Relaxed structures from a DFT study of the gas-phase abstraction TaCl5 + SiH3 → TaCl4 + SiH3Cl

They can include metastable forms and fragments. Learned potentials proposed many of the starting structures.

The products' complex (5 Cl, 3 H, 1 Si and 1 Ta atoms, doublet), relaxed in ωB97X-D3(BJ):
10
pbc="F F F"
Ta -0.017 0.687 1.635
Cl -1.318 -0.795 -0.251
Cl 1.836 -0.406 0.8
Cl 0.985 1.951 3.264
Cl -0.673 2.434 0.304
Cl -1.264 -0.641 3.024
Si -0.053 -0.803 -1.932
H 0.626 0.503 -1.978
H 0.862 -1.95 -1.801
H -0.985 -0.98 -3.065

The products' complex (5 Cl, 3 H, 1 Si and 1 Ta atoms, doublet), relaxed in ωB97X-D3(BJ):
10
pbc="F F F"
Ta 0.678 0.95 -0.261
Cl 0.161 3.081 0.408
Cl 2.625 1.395 -1.389
Cl 0.773 -1.753 -0.765
Cl -0.832 0.799 -2.018
Cl 1.502 0.176 1.767
Si -0.925 -1.267 0.361
H -1.062 0.226 0.693
H -2.103 -1.631 -0.44
H -0.817 -1.976 1.645
